Relaxed surfaces of Re5Al3 (P4/mmm)

Miller indices refer to the conventional cell with roughly a = 3.0 Å, c = 12.6 Å. A slab's termination, or an adsorbate's site, needn't be the most stable one. Unless it was free, the lattice is the bulk crystal's, which may come from another functional.

A (001) slab (6 Al and 10 Re atoms, net moment 0.5 μB), relaxed in r2SCAN with the first 6 atoms held:
16
Lattice="2.9894 0 0 0 5.9787 0 0 0 27.2573" pbc="T T F"
Re 0 0 12.056
Re 0 2.989 12.056
Re 1.495 1.495 13.582
Re 1.495 4.484 13.582
Al 0 0 15.197
Al 0 2.989 15.197
Al 1.495 4.484 7.619
Re 0 0.283 8.836
Re 0 2.707 8.836
Al 1.495 4.484 10.359
Al 1.495 1.495 10.568
Re 1.495 4.484 16.816
Re 1.495 1.495 16.853
Re 0 3.015 18.309
Re 0 5.953 18.309
Al 1.495 1.495 19.833

A (001) slab (3 Al and 5 Re atoms), relaxed in r2SCAN with the first 4 atoms held:
8
Lattice="2.9894 0 0 0 2.9894 0 0 0 25.598" pbc="T T F"
Al 0 0 10.401
Re 1.495 1.495 12.016
Re 0 0 13.542
Al 1.495 1.495 15.202
Re 0 0 7.304
Re 1.495 1.495 8.707
Re 0 0 16.711
Al 1.495 1.495 18.083

A (104) slab (15 Al and 25 Re atoms, net moment 1.5 μB), relaxed in r2SCAN:
40
Lattice="2.9894 0 0 0 17.4706 0 0 0 23.2969" pbc="T T F"
Al 1.495 13.078 6.818
Al 1.495 0.075 7.214
Al 0 6.649 7.221
Re 0 2.327 7.318
Re 1.495 4.396 7.358
Re 0 10.962 7.381
Re 0 15.23 7.424
Re 1.495 8.917 7.459
Re 0 13.582 9.093
Re 1.495 2.444 9.413
Re 0 0.319 9.484
Al 0 4.669 9.484
Re 1.495 6.853 9.543
Re 0 8.979 9.517
Al 1.495 11.296 9.508
Al 1.495 15.681 9.534
Al 1.495 13.475 11.453
Re 1.495 0.403 11.629
Al 0 2.597 11.648
Re 0 11.332 11.648
Re 0 15.702 11.631
Re 1.495 4.791 11.668
Re 0 6.963 11.666
Al 1.495 9.189 11.844
Al 0 0.526 13.813
Re 0 4.875 13.813
Al 1.495 6.984 13.763
Al 1.495 11.369 13.788
Re 0 13.686 13.78
Re 1.495 15.812 13.753
Re 1.495 2.751 13.883
Re 0 9.083 14.204
Re 1.495 13.748 15.838
Re 1.495 0.798 15.938
Re 0 7.435 15.873
Re 0 11.703 15.916
Re 0 2.867 15.979
Al 1.495 5.12 16.083
Al 0 16.016 16.076
Al 1.495 9.586 16.479

A (110) slab (15 Al and 25 Re atoms), relaxed in r2SCAN with the first 8 atoms held:
40
Lattice="4.2276 0 0 0 12.7373 0 0 0 22.9752" pbc="T T F"
Re 2.114 0 11.488
Al 0 1.568 11.488
Re 2.114 3.227 11.488
Re 0 4.754 11.488
Al 2.114 6.369 11.488
Re 0 7.984 11.488
Re 2.114 9.51 11.488
Al 0 11.169 11.488
Al 0 1.791 6.897
Al 0 10.946 6.897
Al 2.114 6.369 7.081
Re 0 4.649 7.297
Re 0 8.089 7.297
Re 2.114 3.296 7.355
Re 2.114 9.442 7.355
Re 2.114 0 7.47
Re 0 0 8.917
Al 0 6.369 9.34
Re 0 3.201 9.387
Re 2.114 4.771 9.39
Re 2.114 7.966 9.39
Re 0 9.537 9.387
Al 2.114 1.604 9.49
Al 2.114 11.133 9.49
Al 2.114 1.604 13.486
Al 2.114 11.133 13.486
Re 0 3.201 13.588
Re 2.114 4.771 13.585
Al 0 6.369 13.635
Re 2.114 7.966 13.585
Re 0 9.537 13.588
Re 0 0 14.058
Re 2.114 0 15.505
Re 2.114 3.296 15.62
Re 2.114 9.442 15.62
Re 0 4.649 15.678
Re 0 8.089 15.678
Al 2.114 6.369 15.894
Al 0 1.791 16.078
Al 0 10.946 16.078

A (103) slab (30 Al and 50 Re atoms, net moment 3.2 μB), relaxed in r2SCAN:
80
Lattice="2.9894 0 0 0 31.1555 0 0 0 26.7415" pbc="T T F"
Al 0 5.013 7.363
Re 1.495 2.885 7.565
Re 0 0.827 7.814
Re 1.495 18.68 7.881
Al 1.495 29.712 8.02
Re 0 16.647 8.07
Al 1.495 14.338 8.194
Al 1.495 9.823 8.393
Al 1.495 25.204 8.387
Re 0 27.438 8.605
Re 0 12.046 8.733
Re 0 7.795 9.164
Re 0 23.17 9.206
Re 1.495 5.691 9.406
Re 1.495 21.113 9.439
Al 0 3.48 9.664
Re 1.495 1.257 9.866
Al 0 19.048 9.952
Re 1.495 16.898 10.129
Re 0 30.313 10.229
Re 0 14.797 10.424
Re 0 26.088 10.527
Re 0 10.572 10.569
Al 1.495 28.231 10.601
Al 1.495 12.71 10.78
Al 1.495 8.364 11.25
Al 1.495 23.882 11.252
Re 0 6.101 11.528
Re 0 21.616 11.553
Re 1.495 3.954 11.783
Al 0 1.765 12.047
Re 1.495 19.526 12.006
Al 0 17.344 12.299
Re 1.495 30.726 12.329
Re 1.495 15.172 12.544
Re 0 28.576 12.67
Re 0 13.033 12.859
Al 1.495 26.361 12.91
Al 1.495 10.798 12.96
Re 0 8.694 13.371
Re 0 24.272 13.371
Al 1.495 6.59 13.781
Al 1.495 22.182 13.832
Re 0 4.354 13.883
Re 0 19.967 14.071
Re 1.495 2.215 14.197
Al 0 0.043 14.443
Re 1.495 17.817 14.413
Al 0 15.623 14.695
Re 1.495 29.017 14.736
Re 1.495 13.434 14.959
Re 0 11.287 15.213
Re 0 26.927 15.189
Al 1.495 9.024 15.492
Al 1.495 24.661 15.489
Al 1.495 4.677 15.961
Al 1.495 20.312 16.14
Re 0 6.816 16.173
Re 0 22.455 16.214
Re 0 2.591 16.317
Re 0 18.23 16.512
Re 1.495 0.49 16.612
Al 0 29.495 16.789
Re 1.495 16.131 16.876
Al 0 13.907 17.077
Re 1.495 11.697 17.335
Re 1.495 27.43 17.302
Re 0 25.374 17.536
Re 0 9.593 17.578
Re 0 5.342 18.009
Re 0 21.106 18.136
Al 1.495 7.564 18.348
Al 1.495 23.34 18.354
Al 1.495 3.05 18.548
Re 0 0.741 18.672
Al 1.495 18.831 18.721
Re 0 16.561 18.927
Re 1.495 29.863 18.86
Re 1.495 14.503 19.176
Al 0 12.375 19.379
